Relaxed point defects in CdNaIn3P6S18 (R3)

Each is one defect in a periodic cell, named by the atoms that it adds and removes. Nearby atoms may have rearranged, and its site needn't be the most stable one. Unless it was free, the lattice is the bulk crystal's, which may come from another functional.

One interstitial S atom (Cd2In6Na2P12S37, charge -1, atomic moments summing to 0.7 μB), loosely relaxed in r2SCAN+rVV10:
59
Lattice="-5.3336 -9.238 0 -10.6671 0 0 0 -6.1587 -13.3133" pbc="T T T"
Cd -15.859 -15.361 -13.312
In -12.203 -15.221 -13.302
Na -5.248 -9.209 -13.306
P -8.768 -9.207 -12.279
S -12.097 -11.528 -12.155
P -3.402 -6.214 -12.206
P -14.069 -12.238 -12.001
S -5.3 -11.424 -11.761
S -7.1 -14.369 -11.66
S -8.794 -11.143 -11.739
S -10.525 -8.311 -11.735
S -3.268 -8.175 -11.691
S -7.17 -8.138 -11.66
S -10.392 -14.526 -11.553
S -14.02 -14.277 -11.607
S -13.594 -11.34 -9.889
S -7.397 -10.289 -8.371
S -10.665 -4.026 -8.376
S -10.804 -10.168 -8.275
S -8.945 -7.359 -8.308
S -2.008 -7.148 -8.295
S -3.552 -4.196 -8.25
S -5.337 -7.129 -8.223
S -7.248 -4.306 -8.145
P -14.269 -12.243 -7.966
S -4.076 -10.157 -7.781
P -9.017 -9.293 -7.745
P -3.665 -6.166 -7.682
In -7.025 -12.232 -6.653
In -12.687 -9.184 -6.589
Na -10.738 -6.162 -6.591
Cd -5.432 -3.123 -6.62
In -7.19 -6.334 -6.531
P -8.962 -3.171 -5.636
P -8.996 -9.282 -5.517
P -3.604 -6.147 -5.449
S -12.643 -11.34 -4.998
S -8.895 -11.262 -4.99
S -15.936 -11.445 -4.942
S -10.709 -8.397 -4.915
S -7.292 -8.378 -4.948
S -3.618 -8.068 -4.869
S -5.345 -5.251 -4.88
S -8.866 -5.085 -4.927
S -1.971 -5.085 -4.922
S -10.462 -3.959 -1.802
S -7.138 -4.016 -1.796
S -12.531 -7.196 -1.728
S -5.225 -7.107 -1.661
S -3.477 -4.274 -1.707
S -8.685 -1.042 -1.686
S -1.794 -0.98 -1.735
S -5.143 -0.902 -1.689
S -8.862 -7.249 -1.634
P -8.793 -3.027 -1.2
P -8.783 -9.192 -1.122
P -3.477 -6.206 -1.01
In -12.324 -3.198 -0.17
In -7.118 -6.083 -0.122

One interstitial S atom (Cd2In6Na2P12S37, charge -3, atomic moments summing to 0.6 μB), loosely relaxed in r2SCAN+rVV10:
59
Lattice="-5.3336 -9.238 0 -10.6671 0 0 0 -6.1587 -13.3133" pbc="T T T"
Na -5.208 -9.254 -13.292
S -11.934 -11.599 -12.336
P -8.728 -9.203 -12.292
P -3.366 -6.256 -12.196
P -13.933 -12.222 -11.929
S -5.266 -11.479 -11.785
S -10.482 -8.292 -11.763
S -13.948 -14.308 -11.664
S -8.756 -11.124 -11.732
S -3.237 -8.219 -11.681
S -7.127 -8.134 -11.687
S -10.362 -14.567 -11.557
S -7.077 -14.41 -11.646
S -13.522 -11.463 -9.948
S -7.476 -10.289 -8.378
S -10.894 -10.167 -8.296
S -8.993 -7.369 -8.319
S -1.997 -7.086 -8.256
S -10.688 -3.927 -8.339
S -5.316 -7.12 -8.19
S -3.558 -4.161 -8.204
S -7.309 -4.42 -8.088
P -14.303 -12.05 -8
P -9.101 -9.292 -7.766
S -4.287 -10.028 -7.7
P -3.677 -6.132 -7.652
In -12.841 -9.212 -6.656
Cd -5.562 -3.154 -6.686
In -7.009 -12.166 -6.609
Na -10.718 -6.1 -6.579
In -7.227 -6.309 -6.493
P -9.021 -3.151 -5.611
P -9.07 -9.281 -5.54
P -3.616 -6.119 -5.419
S -12.688 -11.305 -4.987
S -8.985 -11.26 -5.022
S -10.772 -8.387 -4.953
S -7.34 -8.405 -4.983
S -1.977 -5.061 -4.908
S -3.632 -8.033 -4.839
S -5.349 -5.223 -4.841
S -8.88 -5.065 -4.841
S -10.673 -2.26 -4.797
S -12.548 -7.248 -1.829
S -10.404 -3.984 -1.809
S -7.091 -4.017 -1.8
S -5.2 -7.11 -1.683
S -3.445 -4.28 -1.728
S -8.654 -1.058 -1.711
S -1.759 -1.002 -1.73
S -5.098 -0.928 -1.685
S -8.834 -7.267 -1.605
P -8.754 -3.038 -1.212
P -8.74 -9.215 -1.112
P -3.435 -6.216 -1.005
In -12.285 -3.257 -0.161
In -7.056 -6.086 -0.109
Cd -15.806 -9.173 -0.012
In -12.168 -9.035 -0.036

One interstitial S atom (Cd2In6Na2P12S37, charge -5, atomic moments summing to 0.7 μB), loosely relaxed in r2SCAN+rVV10:
59
Lattice="-5.3336 -9.238 0 -10.6671 0 0 0 -6.1587 -13.3133" pbc="T T T"
In -12.009 -14.969 -13.309
Na -5.222 -9.217 -13.205
S -11.868 -11.838 -12.427
P -8.693 -9.266 -12.245
P -3.232 -6.345 -12.125
P -13.952 -12.251 -11.983
S -5.319 -11.491 -11.799
S -6.897 -14.526 -11.668
S -8.811 -11.21 -11.741
S -10.464 -8.373 -11.749
S -14.023 -14.298 -11.634
S -3.141 -8.327 -11.635
S -7.151 -8.2 -11.591
S -4.793 -5.432 -11.326
S -13.52 -11.429 -10.043
S -7.611 -10.29 -8.451
S -5.365 -13.064 -8.362
S -11.002 -10.115 -8.32
S -9.032 -7.337 -8.329
S -5.301 -7.068 -8.172
S -1.999 -7.006 -8.231
S -3.556 -4.092 -8.187
P -14.334 -11.861 -8.053
S -7.35 -4.489 -8.042
S -4.486 -9.906 -7.784
P -9.19 -9.251 -7.797
P -3.695 -6.061 -7.646
Cd -10.984 -12.37 -6.773
In -12.997 -9.191 -6.741
In -6.994 -12.085 -6.626
Na -10.693 -6.012 -6.579
In -7.24 -6.276 -6.436
P -9.129 -9.262 -5.572
P -9.035 -3.158 -5.643
P -3.632 -6.06 -5.418
S -9.037 -11.241 -5.077
S -12.723 -11.238 -5.043
S -10.805 -8.351 -4.974
S -7.367 -8.426 -5.023
S -3.688 -7.989 -4.878
S -1.986 -5.021 -4.902
S -5.35 -5.161 -4.816
S -8.871 -5.045 -4.755
S -10.683 -2.253 -4.778
S -12.686 -7.21 -2.018
S -10.36 -4.032 -1.79
S -5.262 -7.079 -1.706
S -3.46 -4.22 -1.66
S -7.059 -4.064 -1.748
S -8.573 -1.117 -1.706
S -1.649 -1.058 -1.692
S -4.957 -1.028 -1.715
S -8.813 -7.356 -1.529
P -8.714 -3.069 -1.173
P -8.657 -9.321 -1.063
P -3.474 -6.204 -1.068
Cd -15.685 -9.227 -0.103
In -7.066 -6.145 -0.053
In -12.206 -3.396 -0.088

Na in place of one In atom (Cd2In5Na3P12S36, charge +1, atomic moments summing to 0.7 μB), relaxed in r2SCAN+rVV10:
58
Lattice="-5.3336 -9.238 0 -10.6671 0 0 0 -6.1587 -13.3133" pbc="T T T"
In -7.254 -12.268 -13.258
Na -5.447 -9.109 -13.241
P -14.303 -12.3 -12.233
P -8.929 -9.279 -12.165
P -3.427 -6.182 -12.18
S -7.053 -14.403 -11.664
S -14.171 -14.23 -11.655
S -5.338 -11.378 -11.639
S -12.634 -11.345 -11.622
S -9.017 -11.248 -11.637
S -10.676 -8.358 -11.648
S -3.415 -8.125 -11.616
S -10.328 -14.431 -11.488
S -7.364 -8.266 -11.509
S -7.255 -10.244 -8.379
S -1.932 -7.15 -8.362
S -14.232 -10.35 -8.312
S -10.672 -10.148 -8.314
S -8.869 -7.318 -8.348
S -5.261 -7.088 -8.341
S -3.458 -4.165 -8.308
S -7.237 -4.119 -8.34
S -10.578 -3.988 -8.341
P -14.211 -12.288 -7.766
P -8.899 -9.263 -7.778
P -3.575 -6.139 -7.771
Cd -10.673 -12.318 -6.685
In -6.964 -12.181 -6.654
In -12.598 -9.19 -6.654
In -7.102 -6.332 -6.66
Na -10.679 -6.158 -6.599
P -8.913 -9.247 -5.543
P -3.551 -6.125 -5.538
P -8.866 -3.112 -5.529
S -12.539 -11.292 -4.98
S -8.811 -11.231 -5.014
S -10.652 -8.393 -4.966
S -7.234 -8.31 -4.962
S -3.58 -8.063 -4.97
S -5.306 -5.226 -5
S -8.745 -5.058 -4.977
S -1.939 -5.062 -4.956
S -15.857 -11.388 -4.921
S -12.673 -6.987 -1.88
S -5.05 -0.959 -1.794
S -5.341 -7.039 -1.701
S -7.288 -4.126 -1.684
S -3.627 -4.117 -1.678
S -8.854 -1.215 -1.728
S -8.8 -7.312 -1.648
S -10.616 -4.149 -1.645
S -1.743 -1.032 -1.637
P -3.618 -6.087 -1.168
P -8.782 -9.259 -1.107
P -8.943 -3.13 -1.093
Na -12.224 -9.037 -0.057
In -12.444 -3.23 -0.03
Cd -10.494 -0.011 -0.024

Na in place of one P atom (Cd2In6Na3P11S36, charge +2), loosely relaxed in r2SCAN+rVV10:
58
Lattice="-5.3336 -9.238 0 -10.6671 0 0 0 -6.1587 -13.3133" pbc="T T T"
Na -5.258 -9.383 -12.985
S -11.223 -11.466 -12.255
P -8.929 -9.023 -12.285
P -3.455 -6.171 -12.259
S -14.252 -12.307 -12.228
S -14.153 -14.306 -11.783
S -7.164 -14.185 -11.841
S -9.228 -11.089 -11.809
S -10.607 -8.066 -11.742
S -3.189 -8.105 -11.674
S -7.261 -8.279 -11.526
S -5.134 -5.362 -11.54
Na -12.443 -11.25 -9.971
S -14.404 -10.39 -8.255
S -7.422 -10.297 -8.315
S -8.985 -7.335 -8.258
S -2.116 -7.188 -8.271
S -7.424 -4.168 -8.28
S -10.77 -4.034 -8.315
S -5.448 -7.115 -8.249
S -3.642 -4.199 -8.238
S -10.835 -10.121 -8.14
P -14.413 -12.346 -7.712
P -9.011 -9.271 -7.684
P -3.767 -6.177 -7.685
In -7.161 -12.254 -6.588
Cd -5.499 -3.137 -6.583
In -12.792 -9.171 -6.51
In -7.222 -6.414 -6.515
Na -10.849 -6.21 -6.55
P -9.066 -9.287 -5.451
P -3.713 -6.159 -5.452
P -9.056 -3.137 -5.493
S -12.715 -11.327 -4.954
S -5.357 -11.35 -4.954
S -8.983 -11.273 -4.934
S -10.795 -8.416 -4.863
S -7.364 -8.382 -4.871
S -3.79 -8.094 -4.89
S -5.464 -5.248 -4.9
S -8.926 -5.081 -4.924
S -2.088 -5.109 -4.878
S -10.44 -3.871 -1.936
S -9.187 -7.381 -1.843
S -1.889 -0.997 -1.811
S -12.621 -7.147 -1.746
S -5.319 -6.94 -1.698
S -8.666 -0.99 -1.731
S -7.139 -3.996 -1.633
S -5.246 -1.092 -1.611
S -3.484 -4.183 -1.523
P -8.914 -9.292 -1.178
P -8.841 -2.947 -1.207
P -3.522 -6.148 -1.045
In -7.586 -6.194 -0.421
Cd -5.299 -9.119 -0.251
In -12.199 -3.164 -0.16
In -12.234 -9.077 -0.016

Na in place of one P atom (Cd2In6Na3P11S36, charge +4), loosely relaxed in r2SCAN+rVV10:
58
Lattice="-5.3336 -9.238 0 -10.6671 0 0 0 -6.1587 -13.3133" pbc="T T T"
In -12.46 -9.392 -13.303
Na -5.36 -9.223 -13.25
P -8.89 -9.168 -12.264
P -14.284 -12.303 -12.249
P -3.542 -6.165 -12.171
S -14.194 -14.293 -11.738
S -8.947 -11.104 -11.659
S -10.634 -8.277 -11.666
S -10.533 -14.419 -11.593
S -7.212 -14.342 -11.638
S -5.348 -11.468 -11.64
S -12.626 -11.355 -11.614
S -7.293 -8.128 -11.599
S -3.448 -8.105 -11.598
Na -9.331 -9.534 -9.355
S -7.412 -4.189 -8.604
S -8.183 -6.127 -8.548
S -6.284 -10.407 -8.271
S -4.255 -10.343 -8.277
S -12.541 -7.143 -8.293
S -10.684 -4.194 -8.317
S -11.645 -10.582 -8.234
S -5.152 -6.973 -8.241
S -3.428 -4.06 -8.186
P -14.413 -12.374 -7.782
P -3.46 -6.062 -7.677
Cd -10.727 -12.283 -6.613
In -12.774 -9.204 -6.573
Na -10.508 -6.264 -6.634
In -1.546 -3.087 -6.509
In -6.88 -6.345 -6.362
P -8.829 -3.166 -5.495
P -3.431 -6.101 -5.445
S -6.953 -8.617 -5.162
P -8.785 -9.337 -5.094
S -12.569 -11.334 -4.87
S -8.816 -11.305 -4.916
S -10.453 -8.361 -4.944
S -3.584 -8.055 -4.895
S -8.719 -5.116 -4.938
S -5.166 -5.147 -4.864
S -15.803 -11.456 -4.845
S -1.768 -5.156 -4.836
S -8.861 -7.271 -1.683
S -12.556 -7.096 -1.718
S -5.323 -7.047 -1.726
S -3.532 -4.196 -1.714
S -7.269 -4.064 -1.719
S -10.606 -4.027 -1.661
S -8.813 -1.066 -1.686
S -1.906 -1.042 -1.663
S -5.243 -0.897 -1.682
P -3.57 -6.145 -1.163
P -8.917 -3.047 -1.164
P -8.876 -9.2 -1.089
Cd -5.365 -9.195 -0.079
In -12.304 -9.071 -0.017
In -7.258 -6.104 -0.021

Na in place of one P atom (Cd2In6Na3P11S36, charge -2), loosely relaxed in r2SCAN+rVV10:
58
Lattice="-5.3336 -9.238 0 -10.6671 0 0 0 -6.1587 -13.3133" pbc="T T T"
In -12.446 -9.394 -13.302
P -8.884 -9.182 -12.323
P -14.267 -12.298 -12.234
P -3.559 -6.158 -12.213
S -14.172 -14.28 -11.693
S -7.225 -14.34 -11.682
S -5.358 -11.452 -11.684
S -8.935 -11.107 -11.714
S -10.609 -8.266 -11.707
S -7.265 -8.157 -11.696
S -3.445 -8.105 -11.656
S -10.535 -14.414 -11.61
S -12.645 -11.332 -11.562
Na -8.866 -9.339 -9.385
S -11.033 -10.38 -8.552
S -12.475 -7.067 -8.482
S -8.672 -7.024 -8.374
S -5.192 -6.982 -8.433
S -7.37 -4.019 -8.285
S -3.387 -4.112 -8.235
S -10.712 -3.93 -8.169
S -3.911 -10.302 -8.113
P -3.481 -6.126 -7.851
P -14.301 -12.241 -7.652
S -7.5 -10.043 -7.319
In -12.464 -9.269 -6.983
Cd -10.675 -12.187 -6.816
Na -10.515 -6.225 -6.689
In -7.125 -6.485 -6.646
In -1.627 -3.071 -6.326
P -8.544 -9.508 -5.601
P -3.479 -6.252 -5.623
S -10.365 -8.587 -5.385
P -8.831 -3.137 -5.424
S -3.443 -8.199 -5.162
S -5.227 -5.324 -5.091
S -12.496 -11.311 -4.954
S -1.834 -5.289 -4.923
S -8.708 -5.088 -4.882
S -8.839 -11.371 -4.737
S -7.223 -8.28 -4.661
S -10.462 -2.205 -4.695
S -7.272 -4.034 -1.769
S -12.582 -7.127 -1.736
S -5.333 -7.029 -1.722
S -3.52 -4.209 -1.729
S -10.623 -4.004 -1.683
S -8.807 -1.05 -1.708
S -1.914 -1.012 -1.683
S -5.265 -0.864 -1.717
S -8.939 -7.235 -1.648
P -3.565 -6.152 -1.156
P -8.933 -3.034 -1.212
P -8.892 -9.176 -1.131
Cd -5.347 -9.195 -0.083
In -7.264 -6.085 -0.064
In -12.307 -9.056 -0.018
Na -5.339 -3.059 -0.018

Na in place of one P atom (Cd2In6Na3P11S36, charge -4), loosely relaxed in r2SCAN+rVV10:
58
Lattice="-5.3336 -9.238 0 -10.6671 0 0 0 -6.1587 -13.3133" pbc="T T T"
In -12.42 -15.112 -13.226
In -12.547 -9.407 -13.244
Na -5.47 -9.341 -13.08
In -7.247 -12.139 -12.772
P -9.094 -9.118 -12.28
P -3.838 -12.173 -12.209
P -3.637 -6.189 -12.071
S -14.339 -14.199 -11.716
S -9.349 -11.02 -11.694
S -10.781 -8.132 -11.709
S -12.691 -11.377 -11.634
S -3.568 -8.151 -11.564
S -7.461 -8.115 -11.645
S -7.26 -14.481 -11.499
S -10.61 -14.434 -11.462
S -5.838 -11.241 -10.677
Na -8.974 -9.188 -9.331
S -6.801 -10.498 -9.012
S -5.048 -7.184 -8.389
S -12.334 -7.143 -8.365
S -3.364 -4.252 -8.38
S -10.873 -10.448 -8.325
S -8.743 -6.98 -8.253
S -10.358 -4.219 -8.161
S -7.071 -4.124 -8.247
S -14.283 -10.442 -8.134
P -3.386 -6.218 -7.836
P -14.044 -12.368 -7.647
In -6.786 -12.149 -6.94
In -12.283 -9.286 -6.747
In -6.998 -6.487 -6.713
Cd -10.49 -12.263 -6.615
Na -10.471 -6.298 -6.361
P -8.69 -9.281 -6.085
P -3.386 -6.219 -5.608
P -8.724 -3.178 -5.417
S -8.47 -11.304 -5.253
S -3.405 -8.166 -5.108
S -5.162 -5.326 -5.099
S -10.415 -8.643 -5.043
S -7.125 -8.357 -5.022
S -1.833 -5.127 -4.982
S -15.767 -11.471 -4.944
S -12.439 -11.326 -4.85
S -8.56 -5.09 -4.807
S -12.689 -7.117 -1.74
S -3.618 -4.164 -1.677
S -10.751 -3.864 -1.733
S -8.853 -1.009 -1.688
S -5.483 -6.898 -1.644
S -7.391 -4.051 -1.571
S -2.059 -0.999 -1.612
S -5.351 -0.824 -1.532
S -8.877 -7.169 -1.391
P -9.037 -2.983 -1.165
P -3.653 -6.127 -1.108
P -8.971 -9.117 -0.978
Cd -5.437 -9.104 -0.184

Na in place of one P atom (Cd2In6Na3P11S36, charge +1, atomic moments summing to 0.6 μB), loosely relaxed in r2SCAN+rVV10:
58
Lattice="-5.3336 -9.238 0 -10.6671 0 0 0 -6.1587 -13.3133" pbc="T T T"
In -12.472 -15.296 -13.255
Na -5.577 -9.474 -13.198
P -9.15 -9.135 -12.315
S -14.476 -12.328 -12.229
P -3.666 -6.288 -12.195
S -11.715 -11.386 -11.909
S -14.441 -14.319 -11.783
S -3.582 -8.302 -11.762
S -10.774 -8.037 -11.831
S -7.331 -14.495 -11.679
S -9.581 -11.115 -11.744
S -7.461 -8.368 -11.581
S -5.328 -5.4 -11.507
Na -12.439 -9.454 -10.042
S -7.225 -10.297 -8.348
S -8.833 -7.357 -8.297
S -5.222 -7.16 -8.271
S -3.435 -4.228 -8.267
S -7.19 -4.145 -8.338
S -10.537 -4.029 -8.342
S -14.236 -10.37 -8.167
S -10.626 -10.199 -8.161
S -12.549 -7.2 -8.246
P -14.166 -12.352 -7.736
P -8.831 -9.293 -7.71
P -3.564 -6.195 -7.7
In -6.937 -12.253 -6.624
In -7.051 -6.384 -6.602
Cd -5.303 -3.17 -6.609
Na -10.643 -6.193 -6.546
In -12.569 -9.219 -6.448
P -8.855 -9.287 -5.479
P -3.519 -6.175 -5.467
P -8.839 -3.168 -5.509
S -15.81 -11.393 -4.951
S -8.774 -11.278 -4.977
S -8.726 -5.113 -4.953
S -12.502 -11.371 -4.928
S -10.579 -8.415 -4.874
S -7.171 -8.357 -4.906
S -3.593 -8.102 -4.886
S -5.277 -5.266 -4.942
S -1.903 -5.115 -4.894
S -10.694 -3.944 -1.899
S -5.445 -6.984 -1.785
S -7.411 -4.023 -1.792
S -2.11 -1.059 -1.772
S -9.171 -7.339 -1.658
S -12.705 -7.167 -1.651
S -8.877 -1.033 -1.734
S -3.666 -4.264 -1.602
S -5.441 -1.031 -1.603
P -9.047 -3.013 -1.245
P -9.085 -9.274 -1.113
P -3.685 -6.215 -1.057
Cd -5.517 -9.132 -0.368
In -12.446 -3.274 -0.163
In -7.532 -6.15 -0.09

Na in place of one P atom (Cd2In6Na3P11S36, charge -1, atomic moments summing to 0.7 μB), loosely relaxed in r2SCAN+rVV10:
58
Lattice="-5.3336 -9.238 0 -10.6671 0 0 0 -6.1587 -13.3133" pbc="T T T"
Na -5.369 -9.206 -13.301
P -8.898 -9.184 -12.292
P -14.294 -12.285 -12.245
P -3.572 -6.16 -12.21
S -14.202 -14.27 -11.717
S -7.236 -14.345 -11.676
S -5.37 -11.44 -11.665
S -8.94 -11.094 -11.659
S -10.644 -8.263 -11.726
S -7.3 -8.13 -11.658
S -3.448 -8.106 -11.656
S -10.555 -14.427 -11.606
S -12.646 -11.331 -11.621
Na -9.304 -8.93 -9.261
S -7.399 -3.974 -8.47
S -11.103 -10.62 -8.439
S -12.41 -7.15 -8.437
S -5.1 -7.06 -8.363
S -8.423 -6.65 -8.359
S -0.067 -3.91 -8.26
S -3.367 -4.176 -8.24
S -3.948 -10.272 -8.129
P -3.403 -6.176 -7.807
P -14.337 -12.219 -7.729
S -7.641 -10.007 -7.466
In -12.511 -9.345 -6.928
Na -10.464 -6.174 -6.715
Cd -5.276 -3.091 -6.639
In -6.927 -6.637 -6.475
In -1.607 -3.052 -6.413
P -8.536 -9.535 -5.668
P -3.371 -6.272 -5.578
S -10.313 -8.568 -5.465
P -8.829 -3.163 -5.49
S -14.043 -8.207 -5.078
S -12.507 -11.33 -4.976
S -5.145 -5.349 -5.037
S -1.756 -5.26 -4.919
S -8.663 -5.096 -4.925
S -8.783 -11.39 -4.784
S -10.458 -2.219 -4.773
S -7.143 -8.405 -4.679
S -8.944 -7.233 -1.658
S -12.603 -7.114 -1.743
S -5.367 -7.021 -1.718
S -3.561 -4.205 -1.74
S -10.631 -4.004 -1.687
S -7.288 -4.042 -1.743
S -8.819 -1.055 -1.701
S -1.936 -1.013 -1.685
S -5.283 -0.862 -1.715
P -3.592 -6.149 -1.164
P -8.947 -3.036 -1.188
P -8.912 -9.171 -1.128
Cd -5.368 -9.181 -0.108
In -12.331 -9.048 -0.024
In -7.297 -6.08 -0.031
In -12.481 -3.23 -0.031

Na in place of one S atom (Cd2In6Na3P12S35, charge +1), loosely relaxed in r2SCAN+rVV10:
58
Lattice="-5.3336 -9.238 0 -10.6671 0 0 0 -6.1587 -13.3133" pbc="T T T"
Na -5.447 -9.246 -13.169
Cd -10.675 -6.125 -13.167
P -8.972 -9.276 -12.246
P -3.574 -6.225 -12.2
P -14.22 -12.235 -12.078
S -3.386 -8.202 -11.755
S -8.914 -11.195 -11.654
S -10.832 -8.511 -11.741
S -7.289 -14.378 -11.623
S -14.16 -14.305 -11.641
S -5.415 -11.521 -11.619
S -7.433 -8.152 -11.617
S -5.282 -5.389 -11.534
Na -11.557 -11.549 -10.566
S -14.084 -10.372 -8.447
S -7.195 -10.239 -8.381
S -1.917 -7.147 -8.355
S -7.183 -4.135 -8.36
S -10.542 -3.991 -8.372
S -10.629 -10.12 -8.256
S -8.809 -7.311 -8.342
S -5.232 -7.117 -8.296
S -3.456 -4.163 -8.299
P -14.168 -12.29 -7.823
P -8.817 -9.252 -7.768
P -3.568 -6.144 -7.75
In -6.945 -12.199 -6.669
In -12.604 -9.148 -6.63
In -7.04 -6.362 -6.621
Na -10.645 -6.161 -6.625
Cd -5.305 -3.086 -6.633
P -8.837 -3.083 -5.59
P -8.884 -9.238 -5.535
P -3.514 -6.119 -5.517
S -15.811 -11.32 -5.022
S -12.517 -11.264 -5.017
S -8.778 -11.224 -5.009
S -10.617 -8.375 -4.96
S -3.555 -8.052 -4.951
S -5.274 -5.222 -4.971
S -1.891 -5.058 -4.955
S -8.726 -5.026 -5.023
S -7.214 -8.301 -4.925
S -7.245 -10.049 -1.791
S -10.601 -4.046 -1.781
S -7.272 -4.027 -1.738
S -8.913 -1.077 -1.657
S -5.283 -0.924 -1.687
S -9.035 -7.194 -1.571
S -12.53 -7.064 -1.57
S -5.275 -7.094 -1.629
S -3.645 -4.229 -1.648
P -8.949 -3.068 -1.165
P -8.967 -9.145 -1.116
P -3.563 -6.17 -0.982
In -1.809 -2.954 -0.44
In -7.218 -6.116 -0.065
In -12.399 -9.142 -0.026

Na in place of one S atom (Cd2In6Na3P12S35, charge +3), loosely relaxed in r2SCAN+rVV10:
58
Lattice="-5.3336 -9.238 0 -10.6671 0 0 0 -6.1587 -13.3133" pbc="T T T"
Na -5.33 -9.397 -13.087
P -3.571 -6.137 -12.395
P -13.735 -12.559 -12.264
P -8.857 -9.17 -12.29
S -7.234 -14.218 -11.98
S -10.578 -14.439 -11.831
S -8.84 -11.141 -11.797
S -10.627 -8.298 -11.717
S -7.269 -8.101 -11.667
S -3.337 -8.031 -11.724
S -14.006 -14.364 -11.563
S -12.934 -11.099 -11.305
Na -7.018 -12.165 -9.993
S -12.516 -7.086 -8.375
S -5.188 -7.019 -8.353
S -14.184 -10.303 -8.297
S -10.565 -10.127 -8.328
S -8.782 -7.284 -8.329
S -7.157 -4.071 -8.325
S -10.503 -3.98 -8.253
S -7.082 -10.143 -8.184
S -3.415 -4.106 -8.205
P -14.117 -12.243 -7.74
P -8.831 -9.221 -7.74
P -3.506 -6.118 -7.745
In -12.523 -9.118 -6.659
Cd -10.641 -12.277 -6.62
In -7 -6.314 -6.629
Na -10.61 -6.15 -6.562
In -6.917 -12.177 -6.468
P -8.862 -9.202 -5.512
P -3.483 -6.116 -5.508
P -8.795 -3.071 -5.508
S -12.473 -11.233 -4.981
S -8.797 -11.186 -4.959
S -3.531 -8.059 -4.981
S -5.235 -5.211 -4.957
S -8.683 -5.02 -4.967
S -15.757 -11.307 -4.893
S -10.61 -8.356 -4.944
S -7.168 -8.285 -4.939
S -1.859 -5.078 -4.885
S -9.139 -7.43 -2.027
S -1.828 -1.016 -1.857
S -12.531 -7.16 -1.759
S -7.22 -4.016 -1.792
S -5.166 -1.203 -1.814
S -8.829 -1.082 -1.779
S -10.561 -4.08 -1.717
S -5.295 -7.056 -1.576
S -3.549 -4.249 -1.606
P -8.894 -9.321 -1.321
P -8.912 -3.053 -1.213
P -3.509 -6.202 -1.123
In -7.711 -6.15 -0.508
In -12.219 -9.325 -0.284
In -12.384 -3.074 -0.175
Cd -15.96 -9.262 -0.095

Na in place of one S atom (Cd2In6Na3P12S35, charge -1), relaxed in r2SCAN+rVV10:
58
Lattice="-5.3336 -9.238 0 -10.6671 0 0 0 -6.1587 -13.3133" pbc="T T T"
In -12.434 -15.285 -13.259
In -12.5 -9.703 -13.286
Na -5.187 -9.209 -13.281
Cd -0.148 -6.26 -13.263
P -8.864 -9.143 -12.204
P -14.229 -12.3 -12.139
P -3.656 -6.065 -12.061
S -14.323 -14.368 -11.711
S -5.362 -11.435 -11.677
S -8.849 -11.092 -11.657
S -7.171 -8.175 -11.657
S -10.695 -14.293 -11.562
S -7.307 -14.256 -11.576
S -10.539 -8.272 -11.5
S -3.568 -7.933 -11.432
Na -11.512 -11.549 -10.895
S -14.127 -10.361 -8.435
S -7.203 -10.246 -8.382
S -8.812 -7.325 -8.356
S -7.202 -4.12 -8.404
S -10.551 -3.991 -8.393
S -10.639 -10.143 -8.288
S -5.239 -7.093 -8.346
S -1.901 -7.137 -8.349
S -3.459 -4.165 -8.31
P -14.18 -12.288 -7.842
P -8.837 -9.266 -7.785
P -3.568 -6.147 -7.773
In -6.951 -12.213 -6.68
In -12.607 -9.16 -6.656
In -7.042 -6.375 -6.65
Cd -5.327 -3.103 -6.669
Na -10.637 -6.164 -6.633
P -8.847 -3.098 -5.607
P -8.897 -9.256 -5.55
P -3.526 -6.13 -5.54
S -15.821 -11.343 -5.027
S -12.528 -11.277 -5.035
S -8.795 -11.241 -5.024
S -10.63 -8.392 -4.976
S -3.569 -8.063 -4.981
S -5.291 -5.243 -5.002
S -1.895 -5.078 -4.987
S -8.722 -5.039 -5.039
S -7.23 -8.321 -4.938
S -3.735 -4.393 -1.927
S -10.506 -3.963 -1.853
S -7.194 -3.988 -1.677
S -8.963 -7.215 -1.585
S -5.373 -7.215 -1.629
S -12.597 -7.135 -1.61
S -8.835 -1.052 -1.641
S -2.023 -1.041 -1.552
S -5.301 -0.849 -1.611
P -3.652 -6.212 -1.094
P -8.91 -3.043 -1.15
P -8.951 -9.148 -0.991
In -7.198 -6.07 -0.063

Na in place of one S atom (Cd2In6Na3P12S35, charge -3), loosely relaxed in r2SCAN+rVV10:
58
Lattice="-5.3336 -9.238 0 -10.6671 0 0 0 -6.1587 -13.3133" pbc="T T T"
In -12.227 -15.262 -13.255
In -12.271 -9.538 -13.172
In -6.856 -12.143 -12.893
P -8.895 -9.301 -12.239
P -14.163 -12.297 -12.081
P -3.468 -6.354 -12.098
S -14.095 -14.358 -11.705
S -12.245 -11.578 -11.674
S -9.166 -11.174 -11.684
S -7.179 -8.354 -11.663
S -3.492 -8.385 -11.699
S -10.529 -8.199 -11.697
S -5.115 -5.403 -11.462
S -1.785 -5.442 -11.468
Na -5.498 -10.481 -10.312
S -15.776 -13.108 -8.855
S -14.108 -10.328 -8.382
S -9.021 -7.207 -8.364
S -3.533 -4.317 -8.384
S -7.197 -4.129 -8.378
S -7.43 -10.182 -8.32
S -10.8 -10.032 -8.343
S -2.096 -7.256 -8.345
S -5.417 -7.203 -8.32
P -14.217 -12.289 -7.925
P -9.033 -9.164 -7.803
P -3.738 -6.226 -7.758
Cd -10.553 -12.315 -6.885
Na -10.936 -5.874 -6.853
In -7.218 -6.287 -6.691
In -12.656 -9.154 -6.497
In -1.564 -2.98 -6.386
P -9.082 -9.161 -5.561
P -8.886 -3.043 -5.621
P -3.722 -6.282 -5.509
S -12.39 -11.43 -5.186
S -3.932 -8.264 -5.093
S -8.95 -5.011 -5.121
S -7.387 -8.246 -4.979
S -10.754 -8.133 -5.02
S -5.428 -5.26 -5.033
S -9.075 -11.082 -4.945
S -2.114 -5.431 -4.774
S -15.534 -11.139 -4.718
S -7.312 -4.105 -1.873
S -5.105 -7.076 -1.756
S -10.599 -3.882 -1.744
S -5.143 -0.813 -1.661
S -12.378 -7.154 -1.607
S -3.343 -4.277 -1.621
S -8.659 -1.065 -1.616
S -1.85 -1.089 -1.616
S -8.627 -7.245 -1.381
P -8.847 -3.067 -1.171
P -8.752 -9.183 -1.003
P -3.404 -6.231 -1.028
Na -5.368 -3.132 -0.268
Cd -5.278 -9.167 -0.158
